Relaxed structures from a DFT study of Ga on Si's site next to P on Si's site in SiO2 (P3221)

They can include metastable forms, forms that only their symmetry keeps from distorting, and reference structures, such as a clean host or a free molecule. Many lattices were held, and may come from another functional. Learned potentials proposed many of the starting structures, and made any amorphous part.

A supercell with the defect (1 Ga, 96 O, 1 P and 46 Si atoms), relaxed in r2SCAN:
144
Lattice="-12.2981 4.2602 0 -2.4596 -12.7805 0 7.3788 4.2602 10.8321" pbc="T T T"
Si -6.076 -10.514 0.032
Si -8.507 -6.281 0.035
O -7.021 -6.02 0.615
O -2.177 -6.003 0.58
O -9.548 -1.79 0.643
O -4.623 -1.779 0.618
O -11.99 2.475 0.64
O -7.064 2.514 0.618
O -4.595 -10.278 0.74
O -11.788 -5.887 0.665
O -2.156 -2.513 1.148
O -4.587 -6.782 1.162
O -12.015 -2.522 1.155
O -7.077 -2.504 1.167
O -9.517 1.764 1.16
O -4.605 1.791 1.206
O -2.253 -11.016 1.336
O -9.421 -6.795 1.264
Si -1.19 -6.53 1.748
Si -10.92 -6.518 1.834
Si -6.048 -6.525 1.801
Si -8.541 -2.279 1.809
Si -3.616 -2.265 1.782
Si -10.981 1.977 1.799
Si -6.094 2.022 1.81
P -3.628 -10.749 1.855
O -11.529 -7.911 2.408
O -1.732 -7.915 2.396
O -11.503 0.587 2.432
O -6.61 0.631 2.435
O -6.584 -7.905 2.451
O -9.048 -3.666 2.455
O -4.128 -3.615 2.491
O -1.731 0.739 2.477
O -1.117 -5.418 2.928
O -3.54 -1.092 2.902
O -3.639 -9.654 2.956
O -5.985 -5.406 2.967
O 1.363 -1.161 2.964
O -8.473 -1.15 2.966
O -6.026 3.14 2.975
O -10.838 -5.493 3.096
Si -7.542 -8.498 3.615
Si -2.62 -8.503 3.593
Si -5.074 -4.258 3.636
Si -0.169 -4.284 3.58
Si -7.539 0.001 3.602
Si -2.659 0.016 3.644
Si -9.994 4.26 3.579
Si -9.947 -4.278 3.653
O -3.557 -7.375 4.238
O -1.091 -3.117 4.213
O -8.474 1.145 4.248
O 1.355 1.128 4.24
O -8.462 -7.346 4.259
O -10.908 -3.132 4.26
O -6.026 -3.131 4.284
O -3.585 1.148 4.29
O -1.709 -9.173 4.731
O -6.578 -0.609 4.749
O -1.667 -0.618 4.736
O -4.142 -4.887 4.8
O 0.741 -4.902 4.764
O -8.976 -4.82 4.83
O -9.061 3.658 4.753
O -4.147 3.652 4.78
Si -3.61 -6.272 5.429
Si 1.307 -6.266 5.415
Si -8.508 -6.238 5.439
Si -6.082 -1.986 5.429
Si -1.152 -2.012 5.392
Si 1.294 2.24 5.408
Si -8.535 2.281 5.399
Si -3.641 2.279 5.453
O 0.302 -1.767 6.042
O -7.069 2.547 6.019
O -7.04 -6.056 6.074
O -2.145 -6.036 6.062
O -4.61 -1.76 6.051
O -9.541 -1.729 6.061
O -2.169 2.491 6.076
O 2.743 2.504 6.061
O -2.159 -2.51 6.549
O -4.592 -6.837 6.576
O 0.315 -6.786 6.584
O 2.766 -2.476 6.57
O -7.088 -2.44 6.602
O -4.638 1.77 6.61
O 0.287 1.754 6.573
O -7.078 6.049 6.586
Si -6.048 -6.594 7.232
Si -1.14 -6.536 7.23
Si -3.619 -2.302 7.214
Si -8.548 -2.217 7.246
Si 1.309 -2.244 7.218
Si -6.12 2.002 7.21
Si -1.164 1.983 7.243
Si 3.758 2.017 7.225
O -4.134 -3.705 7.817
O -6.706 0.62 7.782
O -4.142 4.792 7.832
O -1.675 -7.919 7.866
O 3.232 -7.879 7.861
O 0.792 -3.627 7.87
O -1.68 0.593 7.876
O 3.245 0.635 7.881
O -5.959 -5.512 8.413
O -1.04 -5.427 8.404
O 3.758 -5.369 8.423
O -3.534 -1.196 8.391
O 1.358 -1.112 8.371
O -6.056 3.092 8.403
O -1.088 3.106 8.405
O 3.819 3.145 8.385
Si 2.327 -8.519 9.028
Si -5.106 -4.267 9.004
Si -0.123 -4.262 9.039
Si -2.612 -0.046 9.043
Si 2.271 0.042 9.031
Si -7.633 0.1 9.015
Si -5.083 4.221 9.017
Si -0.167 4.273 9.035
O -6.113 -3.152 9.52
O 3.696 -2.952 9.524
O 1.316 1.206 9.616
O -5.997 5.394 9.644
O -1.098 5.44 9.643
O 1.419 -7.378 9.729
O -1.074 -3.149 9.705
O -3.551 1.109 9.662
O 0.846 -4.867 10.202
O -4.148 -4.837 10.195
O -1.669 -0.651 10.209
O -4.148 3.61 10.184
O 5.717 3.629 10.186
O 0.758 3.686 10.228
O 3.158 -0.527 10.263
O -6.759 -0.326 10.272
Ga -6.024 -1.877 10.78
Si 3.723 -1.948 10.793
Si -3.625 2.225 10.826
Si 6.237 2.24 10.816
Si 1.28 2.28 10.825
Si -1.16 6.558 10.816
